Relaxed point defects in Ca2TiSnO6 (P21/c)

Each is one defect in a periodic cell, named by the atoms that it adds and removes. Nearby atoms may have rearranged, and its site needn't be the most stable one. Unless it was free, the lattice is the bulk crystal's, which may come from another functional.

Ca in place of one O atom (Ca17O47Sn8Ti8, charge +3, atomic moments summing to 0.6 μB), loosely relaxed in r2SCAN:
80
Lattice="0 10.8603 0 7.7775 5.4301 -5.5373 -7.7937 5.4301 -5.5872" pbc="T T T"
Ti -0.019 13.554 -11.041
Ti -0.058 18.973 -11.019
O -0.311 12.013 -10.006
O -0.334 17.448 -9.923
O 0.257 9.295 -9.512
O 0.306 14.708 -9.542
Ca -1.898 13.603 -8.735
O 1.9 16.701 -8.599
O 1.852 11.281 -8.464
Ca -1.859 18.992 -8.518
Ti 0.018 10.834 -8.275
Sn 3.846 10.826 -8.279
Ti -0.014 16.263 -8.288
O -1.931 10.511 -8.249
O -1.893 15.844 -8.196
Sn 3.85 16.336 -8.249
Ca 1.782 8.17 -8.086
Ca 1.789 13.582 -8.016
O -3.705 12.687 -7.368
O -3.632 18.027 -7.365
O -0.234 12.543 -7.32
O 4.188 12.555 -7.269
O 4.354 7.084 -7.211
O -0.24 17.819 -7.206
O 0.192 9.722 -6.737
O 3.326 15.139 -6.723
O 0.32 15.159 -6.718
O 3.44 9.81 -6.599
O -4.32 15.349 -6.602
O -4.149 9.907 -6.534
Ca -2.004 11.81 -6.368
Ca -1.888 16.343 -5.796
O 1.899 7.631 -5.745
O -5.92 7.692 -5.72
Ca 5.904 10.901 -5.747
O 1.852 13.069 -5.652
O -5.938 13.157 -5.667
Ca 5.915 16.33 -5.738
Sn -3.933 8.076 -5.603
Ti 0.072 7.952 -5.506
Sn 3.884 8.146 -5.55
O -1.881 8.171 -5.485
Ti 0.069 13.619 -5.478
Sn 3.873 13.551 -5.532
Sn -3.99 13.667 -5.535
O -1.931 13.993 -5.503
O 5.892 8.62 -5.425
Ca -6.016 10.876 -5.412
O 5.871 14.027 -5.386
Ca -5.981 5.399 -5.261
Ca 1.781 10.754 -5.28
Ca 1.876 5.338 -5.233
Ca -1.736 10.133 -4.684
O -3.6 6.429 -4.457
O 4.226 6.45 -4.492
O -3.427 11.855 -4.497
O 4.269 11.882 -4.47
O -0.408 11.961 -4.469
O -0.213 6.47 -4.384
O 0.219 9.206 -3.984
O 3.417 14.637 -3.878
O 0.284 14.658 -3.938
O -4.263 3.686 -3.773
O 3.461 9.182 -3.848
Ca -1.871 13.554 -3.047
Ca -1.794 7.785 -2.916
O 1.846 11.29 -2.94
Sn 3.845 5.422 -2.787
O 1.868 5.848 -2.846
Sn 3.883 10.853 -2.773
Ti 0.024 5.363 -2.671
O -1.894 5.038 -2.638
Ti 0.081 10.873 -2.592
Ca 1.864 2.724 -2.506
Ca 1.842 8.172 -2.485
O -1.972 10.2 -2.547
O -0.332 12.389 -1.633
O -0.26 6.917 -1.522
O 0.326 4.218 -1.213
O 0.316 9.715 -1.169

Ca in place of one Ti atom (Ca17O48Sn8Ti7, charge -2), loosely relaxed in r2SCAN:
80
Lattice="0 10.8603 0 7.7775 5.4301 -5.5373 -7.7937 5.4301 -5.5872" pbc="T T T"
O -0.321 17.434 -9.952
O -0.468 11.796 -9.871
O 0.322 20.091 -9.502
O 0.402 14.788 -9.317
Ca -1.834 13.53 -8.632
Ca -1.802 18.935 -8.608
O 1.875 11.349 -8.518
Ti -0.041 10.859 -8.365
Sn -3.904 16.291 -8.355
O 1.905 16.841 -8.447
Ti 0.011 16.275 -8.328
O -1.888 15.805 -8.181
O -1.922 10.325 -8.126
Ca 1.845 8.246 -8.023
Ca 1.884 13.627 -8.014
O -3.461 12.547 -7.287
O -3.361 17.932 -7.281
O 4.335 7.089 -7.223
O -0.318 12.44 -7.169
O 4.288 12.538 -7.228
O -0.32 7.013 -7.141
O 0.306 9.698 -6.722
O -4.315 9.839 -6.652
O 3.366 9.799 -6.688
O 0.317 15.166 -6.674
O -4.328 15.261 -6.656
O 3.461 15.234 -6.631
O -5.729 7.484 -5.857
Ca 5.888 16.342 -5.87
Ca -1.855 10.896 -5.842
Ca 5.942 10.968 -5.827
O -5.904 13.093 -5.756
Ca -1.823 16.371 -5.848
O 1.882 7.657 -5.71
O 1.88 13.086 -5.686
Sn -3.872 8.122 -5.599
Ti -0.008 8.146 -5.563
Sn -3.9 13.582 -5.604
Ti -0.008 13.576 -5.563
Sn 3.855 8.168 -5.526
Sn 3.884 13.573 -5.523
O -1.898 8.635 -5.417
O -1.896 14.066 -5.437
O 5.888 14.061 -5.369
Ca -5.956 5.324 -5.3
Ca 1.842 5.398 -5.282
O 5.713 8.807 -5.27
Ca -5.904 10.812 -5.255
Ca 1.806 10.78 -5.277
O 4.298 6.452 -4.476
O -3.48 11.917 -4.496
O 4.312 11.893 -4.469
O -3.38 6.494 -4.437
O -0.321 6.595 -4.404
O -0.333 11.987 -4.45
O 0.304 9.278 -3.984
O 0.304 14.713 -3.955
O -4.35 9.204 -3.904
O -4.303 14.614 -3.896
O 3.346 9.224 -3.847
O 3.445 14.605 -3.838
Ca -1.862 8.046 -3.102
Ca -1.897 13.527 -3.111
O 1.906 5.967 -2.997
O 1.874 11.348 -2.945
Sn -3.896 5.432 -2.795
Ti 0.026 5.431 -2.761
Sn 3.889 5.432 -2.77
Sn -3.896 10.861 -2.793
Ti -0.026 10.879 -2.799
O -1.92 10.312 -2.679
O -1.89 4.943 -2.608
Ca 1.82 2.761 -2.493
Ca 1.789 8.219 -2.518
O -0.419 12.363 -1.806
O -0.337 7.063 -1.624
O 0.451 4.498 -1.253
O 0.305 9.719 -1.173
Ca 0.001 2.716 0
Ti -0.001 8.146 -0.002

Ca in place of one Ti atom (Ca17O48Sn8Ti7, charge -1, atomic moments summing to 0.9 μB), loosely relaxed in r2SCAN:
80
Lattice="0 10.8603 0 7.7775 5.4301 -5.5373 -7.7937 5.4301 -5.5872" pbc="T T T"
O -0.461 11.81 -9.87
O -0.314 17.436 -9.949
O 0.316 20.097 -9.505
O 0.396 14.787 -9.319
Ca -1.818 13.517 -8.583
Ca -1.809 18.938 -8.612
O 1.875 11.347 -8.523
Ti -0.035 10.856 -8.356
O 1.903 16.84 -8.442
Ti 0.021 16.287 -8.324
O -1.893 15.816 -8.193
O -1.918 10.334 -8.134
Ca 1.842 8.247 -8.041
Ca 1.879 13.627 -7.995
O -3.47 12.544 -7.287
O -3.383 17.926 -7.252
O 4.361 7.087 -7.22
O -0.305 12.429 -7.161
O 4.282 12.535 -7.227
O -0.337 7.014 -7.137
O 0.31 9.693 -6.729
O -4.32 9.829 -6.652
O 3.377 9.788 -6.683
O 0.312 15.164 -6.683
O -4.319 15.255 -6.668
O 3.466 15.238 -6.634
O -5.715 7.466 -5.9
Ca 5.889 16.317 -5.859
Ca -1.851 10.91 -5.842
Ca 5.939 11.014 -5.831
O -5.904 13.108 -5.754
Ca -1.819 16.362 -5.839
O 1.872 7.639 -5.722
O 1.88 13.097 -5.673
Ca -7.792 8.146 -5.587
Ti -0.008 8.146 -5.562
Sn -3.844 8.155 -5.579
Sn -3.9 13.576 -5.6
Ti -0.007 13.577 -5.564
Sn 3.829 8.139 -5.548
Sn 3.884 13.575 -5.522
O -1.896 14.056 -5.453
O -1.887 8.653 -5.404
O 5.889 14.045 -5.372
Ca -5.956 5.277 -5.294
Ca 1.834 5.381 -5.282
Ca -5.902 10.837 -5.266
Ca 1.806 10.792 -5.286
O 5.7 8.824 -5.225
O 4.302 6.462 -4.474
O -3.482 11.913 -4.494
O 4.306 11.898 -4.458
O -3.393 6.505 -4.443
O -0.326 6.6 -4.396
O -0.328 11.989 -4.442
O 0.322 9.28 -3.989
O 0.289 14.723 -3.962
O -4.378 9.203 -3.905
O 3.366 9.225 -3.872
O -4.298 14.62 -3.899
O 3.455 14.612 -3.84
Ca -1.855 8.045 -3.086
Ca -1.897 13.526 -3.13
O 1.903 5.96 -2.991
O 1.877 11.336 -2.931
Sn -3.896 5.431 -2.793
Ti 0.02 5.435 -2.771
Sn 3.889 5.431 -2.768
Sn -3.897 10.862 -2.796
Ti -0.037 10.867 -2.802
Sn 3.889 10.862 -2.771
O -1.92 10.312 -2.682
O -1.89 4.946 -2.603
Ca 1.807 2.776 -2.542
Ca 1.79 8.215 -2.513
O -0.412 12.367 -1.805
O -0.333 7.056 -1.619
O 0.445 4.484 -1.254
O 0.298 9.718 -1.176
Ti 0 8.146 -0.002

Ca in place of one Sn atom (Ca17O48Sn7Ti8, charge -2), relaxed in r2SCAN:
80
Lattice="0 10.8603 0 7.7775 5.4301 -5.5373 -7.7937 5.4301 -5.5872" pbc="T T T"
O -0.377 12.004 -9.925
O -0.341 17.448 -9.937
O 0.314 14.73 -9.532
O 0.312 20.157 -9.537
Ca -1.834 13.495 -8.646
Ca -1.865 18.957 -8.597
O 1.869 11.333 -8.495
O 1.858 16.811 -8.451
Ti -0.012 10.858 -8.344
Ti -0.014 16.29 -8.344
Sn 3.876 16.302 -8.295
O -1.894 10.388 -8.196
O -1.88 15.76 -8.245
Ca 1.843 13.623 -8.089
Ca 1.807 8.217 -8.044
O -3.423 17.883 -7.383
O -3.466 12.586 -7.291
O 4.343 7.101 -7.236
O -0.336 12.42 -7.153
O 4.274 12.535 -7.244
O -0.333 17.843 -7.162
O 0.355 9.712 -6.768
O 0.316 15.128 -6.756
O 3.42 9.794 -6.654
O -4.386 9.939 -6.723
O -4.348 15.226 -6.68
O 3.525 15.314 -6.538
Ca -1.894 10.912 -5.852
Ca -1.914 16.406 -5.89
O -6.059 7.6 -5.76
Ca 5.962 10.919 -5.803
Ca 5.925 16.333 -5.819
O 1.912 7.631 -5.72
O -5.913 13.06 -5.736
O 1.868 13.112 -5.722
Ca -3.904 8.143 -5.579
Sn 3.884 8.144 -5.55
Ti -7.789 13.568 -5.588
Sn -3.902 13.575 -5.577
Ti -0.017 13.581 -5.564
Ti -0.013 8.16 -5.539
Sn 3.884 13.575 -5.549
O -1.745 8.684 -5.403
O 5.858 8.654 -5.384
O 5.9 14.038 -5.377
O -1.891 14.089 -5.417
Ca -5.915 5.375 -5.301
Ca 1.801 5.369 -5.299
Ca -5.893 10.748 -5.265
Ca 1.844 10.816 -5.284
O 4.244 11.836 -4.559
O -3.457 11.923 -4.471
O -3.413 6.354 -4.423
O 4.35 6.494 -4.446
O -0.35 6.561 -4.387
O -0.343 12.004 -4.398
O 0.383 9.307 -3.952
O 0.33 14.711 -3.956
O 3.425 9.185 -3.865
O -4.335 14.561 -3.859
O -4.359 9.251 -3.76
O 3.495 14.609 -3.85
Ca -1.937 8.053 -3.119
Ca -1.85 13.504 -3.079
O 1.856 5.955 -2.999
O 1.868 11.365 -2.923
Sn -3.883 5.393 -2.785
Ti -0.007 5.432 -2.783
Sn 3.871 5.465 -2.779
Sn 3.893 10.844 -2.806
Ti -0.006 10.863 -2.781
O -1.866 4.903 -2.566
O -1.876 10.354 -2.643
Ca 1.911 2.807 -2.453
Ca 1.837 8.217 -2.487
O -0.343 7.009 -1.611
O -0.392 12.412 -1.619
O 0.34 4.298 -1.179
O 0.333 9.715 -1.168
Ti 0.007 2.703 -0.019

Ca in place of one Sn atom (Ca17O48Sn7Ti8, charge -1, atomic moments summing to 0.9 μB), loosely relaxed in r2SCAN:
80
Lattice="0 10.8603 0 7.7775 5.4301 -5.5373 -7.7937 5.4301 -5.5872" pbc="T T T"
O -0.381 12 -9.929
O -0.332 17.445 -9.934
O 0.299 14.725 -9.528
O 0.305 20.154 -9.533
Ca -1.859 13.485 -8.646
Ca -1.837 18.98 -8.616
O 1.868 11.33 -8.508
O 1.86 16.797 -8.441
Sn 3.884 10.831 -8.299
Ti -0.013 10.859 -8.343
O -1.885 15.776 -8.251
Ti -0.014 16.292 -8.343
Sn 3.892 16.322 -8.29
O -1.892 10.39 -8.182
Ca 1.81 13.6 -8.071
Ca 1.833 8.231 -8.045
O -3.48 12.558 -7.278
O 4.252 12.563 -7.259
O -3.327 17.837 -7.349
O 4.34 7.117 -7.244
O -0.331 12.422 -7.158
O -0.322 17.848 -7.167
O 0.358 9.716 -6.764
O -4.423 9.904 -6.755
O 0.307 15.131 -6.759
O -4.338 15.233 -6.674
O 3.414 9.795 -6.646
O 3.533 15.314 -6.552
Ca -1.884 16.395 -5.872
O -6.062 7.599 -5.772
Ca -1.869 10.925 -5.84
Ca 5.966 10.911 -5.792
Ca 5.915 16.321 -5.825
O 1.911 7.634 -5.72
O -5.911 13.073 -5.728
O 1.865 13.125 -5.713
Ca -3.903 8.144 -5.578
Sn 3.884 8.143 -5.551
Ti -7.784 13.567 -5.588
Sn -3.902 13.574 -5.576
Ti -0.02 13.583 -5.562
Ti 0.003 8.18 -5.536
Sn 3.884 13.574 -5.549
O -1.742 8.686 -5.386
O 5.858 8.651 -5.387
O 5.904 14.023 -5.388
O -1.892 14.076 -5.424
Ca -5.94 5.361 -5.312
Ca 1.799 5.376 -5.311
Ca -5.919 10.755 -5.28
Ca 1.853 10.828 -5.277
O 4.356 6.493 -4.456
O 4.236 11.834 -4.548
O -3.467 11.915 -4.477
O -3.374 6.39 -4.392
O -0.33 6.572 -4.378
O -0.333 12.009 -4.388
O 0.391 9.312 -3.953
O 0.313 14.72 -3.964
O 3.429 9.169 -3.859
O -4.323 14.591 -3.873
O -4.472 9.306 -3.801
O 3.517 14.583 -3.838
Ca -1.878 8.027 -3.093
Ca -1.856 13.521 -3.075
O 1.865 5.931 -2.991
O 1.873 11.376 -2.902
Ti -0.005 5.431 -2.782
Sn 3.884 5.458 -2.803
Sn 3.877 10.824 -2.812
Ti -0.006 10.864 -2.78
O -1.883 10.339 -2.664
O -1.875 4.927 -2.575
Ca 1.864 2.829 -2.474
Ca 1.845 8.199 -2.49
O -0.323 6.997 -1.603
O -0.399 12.403 -1.617
O 0.322 4.285 -1.189
O 0.322 9.707 -1.179
Ti -0.009 2.684 -0.019

Ti in place of one O atom (Ca16O47Sn8Ti9, charge +2), loosely relaxed in r2SCAN:
80
Lattice="0 10.8603 0 7.7775 5.4301 -5.5373 -7.7937 5.4301 -5.5872" pbc="T T T"
O -0.375 11.949 -10.036
O -0.457 17.423 -9.93
O 0.379 14.694 -9.614
O 0.255 20.139 -9.569
Ca -1.879 13.55 -8.674
O 1.905 11.244 -8.65
O 1.695 17.024 -8.551
Ca -1.946 19.012 -8.574
Ti 0.003 10.917 -8.521
Sn -3.892 10.862 -8.269
Sn -3.903 16.288 -8.313
Ti -0.095 16.439 -8.336
O -1.861 10.445 -8.249
O -1.91 15.798 -8.182
Ca 1.811 8.378 -8.07
Ca 1.805 13.518 -8.07
Sn 3.487 16.279 -8.074
O -0.18 12.527 -7.355
O -3.436 12.592 -7.29
O 4.168 12.622 -7.333
O -3.518 7.11 -7.205
O 4.302 17.884 -7.203
O -0.443 7.017 -7.128
O 0.323 9.763 -6.753
O -4.359 15.218 -6.669
O 0.407 15.205 -6.747
O 3.489 9.832 -6.625
O -4.1 10.052 -6.343
O 3.445 15.343 -6.329
Ca -1.536 11.318 -6.163
O -6.036 7.478 -5.892
Ca 5.822 16.343 -5.859
O 1.864 7.683 -5.775
Ca 5.838 10.875 -5.763
Ca -1.756 16.334 -5.825
O 1.888 13.088 -5.689
O -5.914 13.179 -5.69
Ti 0.023 8.29 -5.558
Sn -3.881 13.595 -5.587
Ti 0.081 13.743 -5.575
Sn 3.859 8.132 -5.542
Ti 7.751 8.174 -5.538
Ca -6.192 10.93 -5.477
Sn 3.852 13.565 -5.49
Ti 7.718 13.594 -5.531
O -1.816 13.999 -5.509
Ca -6.079 16.107 -5.476
Sn -4.121 7.866 -5.434
O 5.876 8.582 -5.422
O 5.84 14.018 -5.426
O -1.829 8.828 -5.305
Ca 1.897 10.805 -5.245
Ca 1.811 5.492 -5.11
Ti -3.091 10.044 -4.557
O -3.274 11.917 -4.571
O -3.413 6.208 -4.542
O 4.224 11.876 -4.452
O 4.222 6.471 -4.417
O -0.236 12.016 -4.413
O -0.288 6.577 -4.292
O 0.418 9.258 -3.993
O 0.34 14.755 -4.002
O 3.502 9.201 -3.859
O -4.143 14.452 -3.783
O 3.556 3.679 -3.664
Ca -1.921 13.471 -3.082
O -1.948 10.216 -2.955
Ca -1.666 7.945 -2.887
Ti -0.042 10.898 -2.865
O 1.857 11.25 -2.853
Sn -3.88 5.383 -2.804
Ti -0.028 5.411 -2.753
O 1.898 5.858 -2.752
Ca 1.768 2.675 -2.588
O -1.87 4.95 -2.576
Ca 1.898 8.222 -2.494
O -0.456 12.287 -1.673
O -0.279 6.83 -1.46
O 0.328 4.129 -1.255
O 0.159 9.578 -1.267

Ti in place of one O atom (Ca16O47Sn8Ti9, charge +4), loosely relaxed in r2SCAN:
80
Lattice="0 10.8603 0 7.7775 5.4301 -5.5373 -7.7937 5.4301 -5.5872" pbc="T T T"
O -0.365 12.002 -9.944
O -0.31 17.449 -9.917
O 0.058 14.679 -9.514
O 0.808 9.673 -9.175
Ca 1.56 18.303 -8.888
Ca -2.034 13.574 -8.672
Ca -1.966 18.867 -8.559
O 1.836 16.233 -8.495
Ti -0.302 11.011 -8.351
Ti -0.161 16.121 -8.353
O -1.962 10.365 -8.164
Sn -3.936 16.289 -8.248
Ca 1.797 13.843 -8.123
O -1.984 15.823 -8.07
Ti 2.139 9.609 -7.674
O -3.687 7.199 -7.328
O -0.279 17.9 -7.271
O -0.399 12.541 -7.229
O -3.566 12.557 -7.237
O 4.407 17.861 -7.207
O 4.634 12.655 -7.124
O -4.344 9.838 -6.675
O 0.578 10.159 -6.749
O 0.227 15.158 -6.694
O 3.561 15.276 -6.578
O 3.631 10.018 -6.525
O -4.336 15.278 -6.509
O 1.958 8.023 -6.366
Ca 5.837 16.371 -5.866
Ca 5.839 10.927 -5.829
O 1.891 13.13 -5.806
Ti 0.002 8.132 -5.729
O -1.763 8.759 -5.662
Ca -1.956 11.082 -5.737
O -6.001 13.127 -5.653
Ca -1.714 16.189 -5.69
Ca -6.125 5.495 -5.555
O -5.926 7.831 -5.56
Sn -3.841 8.209 -5.614
Sn 3.882 8.157 -5.608
Ti 0.025 13.547 -5.568
O 5.86 8.614 -5.485
Sn -3.959 13.591 -5.501
Sn 3.923 13.615 -5.51
Ca -5.993 10.706 -5.43
Ca 1.878 5.386 -5.33
O -1.943 13.9 -5.298
O 5.957 14.134 -5.189
Ca 1.97 10.943 -5.028
O -3.17 6.624 -4.603
O 4.193 6.513 -4.462
O -0.134 6.721 -4.549
O -3.809 11.834 -4.505
O 4.236 11.926 -4.394
O -0.213 12.044 -4.36
O 0.308 3.927 -4.021
O 0.389 9.341 -4.01
O 3.392 3.823 -3.874
O -4.051 9.033 -3.792
O 3.49 9.196 -3.846
O -4.418 3.574 -3.562
Ca -1.74 8.174 -3.221
Sn -3.84 5.868 -2.893
O 1.823 5.942 -2.902
Ti -0.02 10.812 -2.855
Ca -1.844 13.589 -2.934
O -1.909 5.076 -2.823
Ti 0.006 5.356 -2.809
Sn 3.808 5.468 -2.761
O -1.855 10.444 -2.762
Sn -3.872 10.792 -2.781
O 1.867 11.288 -2.72
Ca 1.881 2.759 -2.486
Ca 1.877 8.222 -2.49
O -0.365 7 -1.654
O -0.27 1.53 -1.528
O 0.238 4.273 -1.262
O 0.216 9.65 -1.196
Ti -0.134 8.068 -0.225
Ti -0.062 2.695 -0.056

Ti in place of one O atom (Ca16O47Sn8Ti9, charge +6), loosely relaxed in r2SCAN:
80
Lattice="0 10.8603 0 7.7775 5.4301 -5.5373 -7.7937 5.4301 -5.5872" pbc="T T T"
Ti -0.072 13.279 -11.079
O -0.449 11.917 -9.983
O -0.488 17.054 -10.036
Ti -1.577 15.562 -9.82
O 0.206 20.067 -9.536
O -0.022 14.581 -9.42
O 1.804 11.282 -8.577
Ca -1.897 18.98 -8.642
O 1.91 16.773 -8.459
Ti -0.003 10.77 -8.307
Ca -1.897 13.193 -8.264
Sn -3.952 16.31 -8.315
Ca 1.911 8.248 -8.081
O -1.902 10.506 -8.138
Ca 1.854 13.576 -8.06
O -1.829 15.826 -7.997
Ti 0.18 16.391 -8.004
O 4.128 12.602 -7.389
O -3.571 7.13 -7.313
O 4.318 7.123 -7.277
O -3.745 12.511 -7.296
O -0.235 7.088 -7.215
O -0.167 12.358 -7.079
O 0.318 9.693 -6.781
O -4.459 9.775 -6.754
O 3.509 9.873 -6.694
O -4.373 15.165 -6.736
O 0.418 15.186 -6.644
O 3.606 15.27 -6.635
Ca 5.792 11.457 -6.399
O -6.044 7.866 -5.753
O 6.123 9.026 -5.81
Ca -1.848 10.909 -5.76
Ca 5.827 16.186 -5.837
O -5.963 13.058 -5.677
Ca -1.991 16.29 -5.713
O 1.945 7.837 -5.603
Sn -3.916 8.205 -5.621
Sn 3.972 8.199 -5.628
Ti 0.031 8.256 -5.562
O 1.913 13.141 -5.594
Sn -3.937 13.533 -5.579
Sn 3.885 13.55 -5.58
O 5.928 13.829 -5.579
O -1.88 13.942 -5.555
O -1.892 8.604 -5.465
Ti 0.012 13.556 -5.498
Ca -5.888 5.398 -5.381
Ca 2.056 5.496 -5.375
Ca 1.809 10.864 -5.428
Ca -5.859 10.807 -5.26
O -3.702 6.472 -4.623
O -0.286 6.567 -4.597
O 4.333 6.526 -4.497
O 4.5 11.786 -4.476
O -3.551 11.851 -4.539
O -0.305 12.011 -4.352
O 0.279 9.273 -3.974
O 0.243 3.798 -3.858
O -4.368 9.219 -3.918
O 4.313 9.223 -3.901
O -4.291 14.61 -3.935
O 3.693 14.564 -3.87
Ti -0.005 5.58 -3.139
O 1.868 5.797 -3.052
Ca -1.886 8.174 -3.14
O 1.901 11.233 -3.055
Ca -1.86 13.596 -3.05
O -1.899 5.103 -2.913
Sn -3.974 5.441 -2.909
Sn 3.875 5.402 -2.801
Sn -3.844 10.857 -2.818
Ti -0.02 10.874 -2.845
Ca 1.958 2.716 -2.659
O -1.852 10.401 -2.695
Ca 1.906 8.135 -2.545
O -0.187 6.945 -1.777
O -0.313 12.406 -1.607
O 0.339 9.693 -1.187
Ti 0.069 8.254 -0.079

Ti in place of one O atom (Ca16O47Sn8Ti9, charge +3, atomic moments summing to 0.8 μB), loosely relaxed in r2SCAN:
80
Lattice="0 10.8603 0 7.7775 5.4301 -5.5373 -7.7937 5.4301 -5.5872" pbc="T T T"
Ti -0.032 13.621 -11.105
O -0.335 11.953 -10.053
O -0.446 17.425 -9.929
O 0.381 14.697 -9.608
O 0.255 20.138 -9.577
O 1.899 11.226 -8.651
Ca -1.898 13.51 -8.678
O 1.693 17.024 -8.557
Ca -1.88 19.017 -8.624
Ti 0.007 10.901 -8.533
Sn -3.89 16.254 -8.354
O -1.871 10.452 -8.276
Sn -3.9 10.834 -8.292
Ti -0.115 16.425 -8.326
O -1.899 15.755 -8.21
Ca 1.837 8.392 -8.095
Ca 1.796 13.492 -8.075
Sn 3.436 16.276 -8.012
O -0.179 12.506 -7.356
O -3.458 12.539 -7.268
O 4.111 12.641 -7.311
O -3.397 17.915 -7.278
O 4.296 17.89 -7.209
O -0.462 6.986 -7.115
O 0.278 9.73 -6.763
O 0.404 15.187 -6.752
O 3.476 9.813 -6.645
O -4.282 15.294 -6.624
O -4.103 9.966 -6.303
O 3.418 15.342 -6.286
Ca -1.557 11.309 -6.193
Ca 5.838 16.341 -5.86
O -5.935 7.582 -5.849
O 1.849 7.681 -5.784
Ca 5.86 10.868 -5.761
Ca -1.829 16.325 -5.81
O -5.9 13.182 -5.701
Sn -3.989 7.96 -5.646
Ti 0.031 8.251 -5.557
O 1.864 13.088 -5.649
Sn -3.892 13.611 -5.604
Ti 0.062 13.735 -5.587
Sn 3.859 8.128 -5.545
Ca -6.18 10.93 -5.457
Sn 3.843 13.554 -5.47
Ti 7.725 13.601 -5.546
O -1.832 13.971 -5.526
Ca -6.076 16.175 -5.501
O 5.886 8.57 -5.424
O 5.843 14.01 -5.439
O -1.924 8.78 -5.269
Ca 1.878 10.797 -5.271
Ca 1.761 5.486 -5.114
O 4.214 11.836 -4.488
O -3.314 11.93 -4.54
O -3.362 6.496 -4.434
O 4.224 6.465 -4.423
Ti -2.989 10.139 -4.412
O -0.272 11.982 -4.403
O -0.281 6.577 -4.306
O 0.387 9.256 -4.012
O 0.29 14.75 -4.002
O 3.487 9.155 -3.845
O -4.112 14.526 -3.823
O 3.556 3.633 -3.631
Ca -1.911 13.498 -3.066
Ca -1.724 7.877 -2.898
Ti -0.01 10.894 -2.852
Sn -3.891 5.423 -2.804
O 1.897 5.825 -2.756
O -1.946 10.2 -2.844
O 1.872 11.24 -2.85
Ti -0.029 5.407 -2.747
Ca 1.703 2.667 -2.618
O -1.888 5.004 -2.593
Ca 1.855 8.188 -2.508
O -0.391 12.302 -1.666
O -0.261 6.846 -1.476
O 0.301 4.146 -1.252
O 0.191 9.591 -1.262

Ti in place of one O atom (Ca16O47Sn8Ti9, charge +5, atomic moments summing to 0.7 μB), loosely relaxed in r2SCAN:
80
Lattice="0 10.8603 0 7.7775 5.4301 -5.5373 -7.7937 5.4301 -5.5872" pbc="T T T"
O -0.378 12 -9.951
O -0.238 17.507 -9.905
O 0.11 14.714 -9.529
O 0.751 9.632 -9.086
Ca 1.741 18.345 -8.989
Ca -2.012 13.616 -8.68
Ca -1.921 18.868 -8.588
O 1.861 16.292 -8.454
Ti -0.349 11.061 -8.363
Ti -0.099 16.157 -8.342
Sn -3.917 16.304 -8.293
O -1.972 10.344 -8.169
O -1.947 15.869 -8.155
Ca 1.847 13.845 -8.116
Ti 1.882 9.554 -7.526
O -3.608 7.174 -7.31
O -3.517 12.548 -7.252
O -0.292 7.045 -7.211
O -0.406 12.563 -7.241
O 4.441 12.588 -7.216
O 4.356 17.917 -7.241
O -4.319 9.837 -6.672
O 0.221 15.175 -6.698
O 3.516 10.024 -6.59
O 0.458 10.192 -6.644
O -4.309 15.278 -6.592
O 3.582 15.266 -6.598
O 1.92 8.02 -6.315
Ca 5.836 16.367 -5.864
Ca 5.896 10.931 -5.782
O 1.876 13.146 -5.811
Ca -1.769 16.255 -5.779
Ca -1.964 11.032 -5.722
O -5.958 13.166 -5.711
O -5.927 7.784 -5.574
Ti -0.062 8.089 -5.641
Sn -3.875 8.179 -5.608
Sn 3.895 8.166 -5.614
O -1.816 8.697 -5.567
Sn -3.909 13.623 -5.563
Ti 0.011 13.566 -5.565
Ca -6.059 5.447 -5.513
O 5.866 8.639 -5.488
Sn 3.908 13.603 -5.53
Ca -5.956 10.695 -5.415
Ca 1.894 5.36 -5.336
O -1.922 13.969 -5.309
O 5.941 14.087 -5.264
Ca 1.948 10.992 -4.997
O -3.384 6.503 -4.578
O 4.187 6.517 -4.48
O -0.197 6.672 -4.495
O -3.805 11.927 -4.466
O 4.234 11.923 -4.433
O -0.23 12.055 -4.357
O 0.355 3.912 -4
O 0.378 9.328 -3.984
O 3.412 3.817 -3.884
O 3.489 9.214 -3.893
O -4.078 9.096 -3.839
O -4.431 3.785 -3.653
Ca -1.829 8.156 -3.159
Ca -1.793 13.508 -2.972
Sn -3.707 5.584 -2.862
O 1.842 5.963 -2.91
Ti 0.059 5.337 -2.805
Sn 3.818 5.465 -2.771
O -1.855 10.456 -2.754
Sn -3.858 10.81 -2.78
Ti -0.006 10.8 -2.826
O -1.825 4.962 -2.724
O 1.877 11.303 -2.73
Ca 1.909 2.76 -2.483
Ca 1.901 8.242 -2.505
O -0.392 6.991 -1.645
O -0.277 1.535 -1.526
O 0.305 4.268 -1.244
O 0.229 9.67 -1.182
Ti -0.117 8.057 -0.233
Ti -0.043 2.706 -0.069
